Relaxed structures: Pmc21 AlGaN2(100) [wurtzite (11-20)] on Cm ScAl3N4(010) [wurtzite (11-20)]

2 cells of AlGaN2(100) on 1 of ScAl3N4(010), with [010] along [001]; the film is strained by +2.9% and −0.6% in the plane and −0.6% along its normal. The learned potential PET-MAD placed the film on the substrate, for up to three pairs of terminations. DFT then relaxed up to 6 Å on each side of the interface, with the rest of the substrate held and the rest of the film rigid, and the same atoms of each slab alone.

The strained slab of Pmc21 AlGaN2(100) [wurtzite (11-20)] alone (24 Al, 24 Ga and 48 N atoms), relaxed in r2SCAN+rVV10:
96
Lattice="5.592 0 0 0.0003 10.1111 0 0 0 30.24" pbc="T T F"
N 2.816 1.896 6.565
N 4.572 4.424 6.565
N 2.816 6.952 6.566
N 4.572 9.48 6.565
Al 2.959 0.133 6.773
Al 4.429 2.661 6.773
Al 2.959 5.189 6.773
Al 4.429 7.717 6.773
Ga 5.572 0.028 8.058
N 5.54 1.986 8.11
Ga 1.816 2.556 8.058
N 1.848 4.514 8.11
Ga 5.572 5.083 8.058
N 5.54 7.042 8.11
Ga 1.816 7.611 8.058
N 1.849 9.57 8.11
Al 2.774 0.036 9.692
N 2.81 1.933 9.67
Al 4.613 2.564 9.692
N 4.577 4.46 9.669
Al 2.775 5.092 9.692
N 2.81 6.989 9.67
Al 4.613 7.619 9.692
N 4.577 9.516 9.669
Ga 5.555 0.037 11.226
N 5.54 1.996 11.237
Ga 1.831 2.561 11.229
N 1.846 4.521 11.234
Ga 5.555 5.093 11.227
N 5.54 7.052 11.237
Ga 1.832 7.617 11.229
N 1.846 9.577 11.234
Al 2.767 0.032 12.79
N 2.818 1.925 12.791
Al 4.614 2.569 12.791
N 4.572 4.466 12.79
Al 2.767 5.087 12.79
N 2.818 6.981 12.791
Al 4.614 7.625 12.791
N 4.572 9.522 12.79
Ga 5.553 0.038 14.351
N 5.53 2.002 14.352
Ga 1.826 2.555 14.352
N 1.845 4.516 14.351
Ga 5.553 5.094 14.351
N 5.531 7.058 14.352
Ga 1.827 7.611 14.352
N 1.845 9.572 14.351
Al 2.767 0.032 15.912
N 2.818 1.925 15.913
Al 4.614 2.569 15.913
N 4.572 4.466 15.912
Al 2.767 5.087 15.912
N 2.818 6.981 15.913
Al 4.614 7.625 15.913
N 4.572 9.522 15.912
Ga 5.553 0.038 17.473
N 5.53 2.002 17.474
Ga 1.826 2.555 17.474
N 1.845 4.516 17.473
Ga 5.553 5.094 17.473
N 5.531 7.058 17.474
Ga 1.827 7.611 17.474
N 1.845 9.572 17.473
Al 2.768 0.035 19.028
N 2.813 1.929 19.032
Al 4.61 2.567 19.03
N 4.564 4.46 19.03
Al 2.768 5.091 19.028
N 2.813 6.985 19.032
Al 4.61 7.622 19.03
N 4.564 9.515 19.03
Ga 5.557 0.035 20.566
N 5.52 2 20.592
Ga 1.819 2.562 20.567
N 1.856 4.526 20.591
Ga 5.557 5.091 20.566
N 5.52 7.056 20.592
Ga 1.819 7.618 20.567
N 1.857 9.582 20.591
Al 2.786 0.034 22.187
N 2.81 1.924 22.164
Al 4.591 2.562 22.188
N 4.565 4.452 22.162
Al 2.786 5.09 22.187
N 2.81 6.98 22.164
Al 4.591 7.618 22.188
N 4.565 9.508 22.162
Ga 0.144 0.147 23.483
Ga 1.639 2.675 23.484
Ga 0.144 5.202 23.483
Ga 1.639 7.73 23.484
N 5.535 1.958 23.666
N 1.839 4.485 23.665
N 5.535 7.013 23.666
N 1.839 9.541 23.665

The interface (60 Al, 24 Ga, 96 N and 12 Sc atoms), relaxed in r2SCAN+rVV10:
192
Lattice="5.592 0 0 0.0003 10.1111 0 0 0 50.4" pbc="T T F"
Sc 2.716 4.989 6.951
N 4.553 9.406 7.032
N 4.642 4.471 7.235
N 2.858 1.934 7.317
N 2.779 6.927 7.312
Al 3.014 0.13 7.401
Al 4.407 7.66 7.436
Al 4.484 2.709 7.529
N 1.727 4.414 8.646
Sc 0.026 10.06 8.627
Al 5.574 5.096 8.724
N 0.006 2.033 8.823
Al 1.829 2.548 8.772
N 0.002 7.06 8.78
Al 1.869 7.601 8.768
N 2.005 9.515 8.765
Sc 2.772 5.04 10.303
N 4.581 9.48 10.304
Al 2.841 0.035 10.372
N 2.82 2.008 10.376
Al 4.686 2.615 10.413
N 4.776 4.523 10.369
N 2.784 7.117 10.391
Al 4.636 7.603 10.397
N 0.002 2.079 11.957
Al 1.863 2.544 11.957
N 1.758 4.414 11.957
Al 0.037 5.108 11.957
N 0.039 7.068 11.957
Al 1.907 7.681 11.957
N 1.998 9.583 11.957
Sc 0.002 10.11 11.957
Al 2.833 0.052 13.558
N 2.835 2.012 13.558
Al 4.702 2.625 13.558
N 4.794 4.527 13.558
Sc 2.797 5.054 13.558
N 2.798 7.134 13.558
Al 4.659 7.6 13.558
N 4.554 9.47 13.558
N 0.002 2.079 15.159
Al 1.863 2.544 15.159
N 1.758 4.414 15.159
Al 0.037 5.108 15.159
N 0.039 7.068 15.159
Al 1.907 7.681 15.159
N 1.998 9.583 15.159
Sc 0.002 10.11 15.159
Al 2.833 0.052 16.76
N 2.835 2.012 16.76
Al 4.702 2.625 16.76
N 4.794 4.527 16.76
Sc 2.797 5.054 16.76
N 2.798 7.134 16.76
Al 4.659 7.6 16.76
N 4.554 9.47 16.76
N 0.002 2.079 18.36
Al 1.863 2.544 18.36
N 1.758 4.414 18.36
Al 0.037 5.108 18.36
N 0.039 7.068 18.36
Al 1.907 7.681 18.36
N 1.998 9.583 18.36
Sc 0.002 10.11 18.36
N 2.799 7.122 19.948
Al 2.834 0.053 19.957
N 2.832 2.015 19.957
Al 4.699 2.623 19.951
N 4.788 4.527 19.959
Sc 2.793 5.045 19.973
Al 4.655 7.6 19.951
N 4.56 9.474 19.965
N 0 2.062 21.535
N 0.034 7.069 21.543
Al 1.903 7.668 21.542
N 1.993 9.575 21.547
Al 1.853 2.544 21.552
N 1.761 4.418 21.589
Al 0.033 5.108 21.559
Sc 5.591 10.096 21.577
Al 2.822 0.049 23.147
Al 4.691 2.611 23.12
N 2.794 7.091 23.124
Al 4.639 7.593 23.13
N 2.821 2.019 23.151
N 4.79 4.511 23.151
Sc 2.791 5.022 23.213
N 4.546 9.467 23.189
N 0.008 2.039 24.673
Al 1.834 2.56 24.742
N 0.026 7.043 24.691
Al 1.879 7.631 24.704
N 1.962 9.518 24.694
Al 0.001 5.103 24.76
Sc 5.575 10.082 24.812
N 1.748 4.437 24.87
N 2.746 1.992 26.313
Ga 4.631 2.591 26.293
N 4.637 4.553 26.32
N 2.731 7.047 26.305
Ga 4.621 7.587 26.331
Ga 2.764 0.031 26.352
Ga 2.751 5.094 26.37
N 4.576 9.519 26.508
N 0.018 1.935 27.864
Al 1.824 2.561 27.878
N 1.773 4.451 27.916
Al 5.569 5.083 27.892
N 0.027 6.969 27.885
Al 1.817 7.62 27.875
N 1.747 9.514 27.896
Al 5.55 0.038 27.956
N 2.741 1.99 29.441
Ga 4.624 2.564 29.439
N 4.643 4.521 29.448
N 2.743 7.055 29.438
Ga 4.63 7.618 29.446
Ga 2.758 0.03 29.453
Ga 2.761 5.094 29.459
N 4.637 9.577 29.498
Al 5.57 0.037 31.027
N 0.024 1.931 31
Al 1.822 2.564 31.003
N 1.775 4.457 31.012
Al 5.569 5.086 31.008
N 0.024 6.979 31.003
Al 1.821 7.619 31.003
N 1.771 9.513 31.011
Ga 2.763 0.039 32.565
N 2.741 2.003 32.566
Ga 4.628 2.556 32.566
N 4.647 4.516 32.565
Ga 2.763 5.094 32.565
N 2.741 7.058 32.566
Ga 4.629 7.611 32.566
N 4.648 9.572 32.565
Al 5.569 0.032 34.126
N 0.028 1.925 34.127
Al 1.824 2.569 34.127
N 1.782 4.466 34.126
Al 5.569 5.087 34.126
N 0.029 6.981 34.127
Al 1.824 7.625 34.127
N 1.782 9.522 34.126
Ga 2.763 0.039 35.687
N 2.741 2.003 35.688
Ga 4.628 2.556 35.688
N 4.647 4.516 35.687
Ga 2.763 5.094 35.687
N 2.741 7.058 35.688
Ga 4.629 7.611 35.688
N 4.648 9.572 35.687
Al 5.569 0.032 37.248
N 0.028 1.925 37.249
Al 1.824 2.569 37.249
N 1.782 4.466 37.248
Al 5.569 5.087 37.248
N 0.029 6.981 37.249
Al 1.824 7.625 37.249
N 1.782 9.522 37.248
Ga 2.767 0.034 38.807
N 2.747 1.996 38.804
Ga 4.63 2.558 38.806
N 4.649 4.52 38.804
Ga 2.767 5.09 38.807
N 2.748 7.051 38.804
Ga 4.631 7.614 38.806
N 4.649 9.575 38.804
Al 5.577 0.039 40.341
Al 1.821 2.567 40.343
Al 5.577 5.094 40.341
Al 1.821 7.622 40.343
N 0.017 1.936 40.368
N 1.788 4.465 40.369
N 0.017 6.992 40.368
N 1.788 9.52 40.369
N 2.749 1.988 41.93
N 4.647 4.515 41.927
N 2.749 7.043 41.93
N 4.647 9.571 41.927
Ga 2.781 0.029 41.98
Ga 4.615 2.557 41.978
Ga 2.781 5.085 41.98
Ga 4.615 7.613 41.978
Al 0.167 0.135 43.253
Al 1.635 2.664 43.254
Al 0.167 5.191 43.253
Al 1.635 7.719 43.254
N 0.025 1.896 43.465
N 1.778 4.424 43.467
N 0.026 6.952 43.465
N 1.778 9.48 43.467

The strained slab of Pmc21 AlGaN2(100) [wurtzite (11-20)] alone (24 Al, 24 Ga and 48 N atoms), relaxed in r2SCAN+rVV10:
96
Lattice="5.592 0 0 0.0003 10.1111 0 0 0 30.24" pbc="T T F"
N 2.755 1.951 6.574
N 4.635 4.478 6.574
N 2.755 7.006 6.574
N 4.635 9.534 6.574
Ga 2.935 0.136 6.74
Ga 4.455 2.664 6.74
Ga 2.936 5.192 6.74
Ga 4.455 7.72 6.74
Al 5.582 0.027 8.048
Al 1.807 2.555 8.047
Al 5.582 5.082 8.048
Al 1.808 7.61 8.047
N 0.027 1.915 8.077
N 1.771 4.443 8.077
N 0.027 6.971 8.077
N 1.771 9.498 8.077
Ga 2.767 0.035 9.663
N 2.733 1.997 9.652
Ga 4.622 2.563 9.663
N 4.656 4.524 9.652
Ga 2.767 5.091 9.663
N 2.734 7.052 9.652
Ga 4.622 7.618 9.663
N 4.656 9.579 9.652
Al 5.568 0.032 11.206
N 0.024 1.926 11.209
Al 1.82 2.564 11.205
N 1.774 4.457 11.209
Al 5.569 5.088 11.206
N 0.024 6.981 11.209
Al 1.821 7.619 11.205
N 1.774 9.512 11.209
Ga 2.763 0.038 12.765
N 2.74 2.002 12.766
Ga 4.628 2.555 12.766
N 4.647 4.516 12.765
Ga 2.763 5.094 12.765
N 2.74 7.058 12.766
Ga 4.628 7.611 12.766
N 4.647 9.571 12.765
Al 5.569 0.031 14.326
N 0.028 1.925 14.327
Al 1.824 2.569 14.327
N 1.782 4.466 14.326
Al 5.569 5.087 14.326
N 0.028 6.98 14.327
Al 1.824 7.624 14.327
N 1.782 9.521 14.326
Ga 2.763 0.038 15.887
N 2.74 2.002 15.888
Ga 4.628 2.555 15.888
N 4.647 4.516 15.887
Ga 2.763 5.094 15.887
N 2.74 7.058 15.888
Ga 4.628 7.611 15.888
N 4.647 9.571 15.887
Al 5.569 0.031 17.448
N 0.028 1.925 17.449
Al 1.824 2.569 17.449
N 1.782 4.466 17.448
Al 5.569 5.087 17.448
N 0.028 6.98 17.449
Al 1.824 7.624 17.449
N 1.782 9.521 17.448
Ga 2.766 0.034 19.008
N 2.747 1.995 19.004
Ga 4.63 2.558 19.006
N 4.649 4.519 19.004
Ga 2.766 5.089 19.008
N 2.747 7.051 19.004
Ga 4.63 7.613 19.006
N 4.649 9.575 19.004
Al 5.576 0.038 20.542
Al 1.821 2.566 20.543
Al 5.577 5.094 20.542
Al 1.821 7.622 20.543
N 0.016 1.935 20.569
N 1.788 4.464 20.569
N 0.016 6.991 20.569
N 1.788 9.52 20.569
N 2.748 1.987 22.13
N 4.647 4.515 22.127
N 2.749 7.043 22.13
N 4.647 9.57 22.127
Ga 2.781 0.029 22.181
Ga 4.614 2.557 22.178
Ga 2.781 5.084 22.181
Ga 4.614 7.612 22.178
Al 0.167 0.135 23.453
Al 1.635 2.663 23.455
Al 0.167 5.19 23.453
Al 1.635 7.719 23.455
N 0.025 1.896 23.665
N 1.777 4.424 23.667
N 0.025 6.951 23.665
N 1.777 9.479 23.667
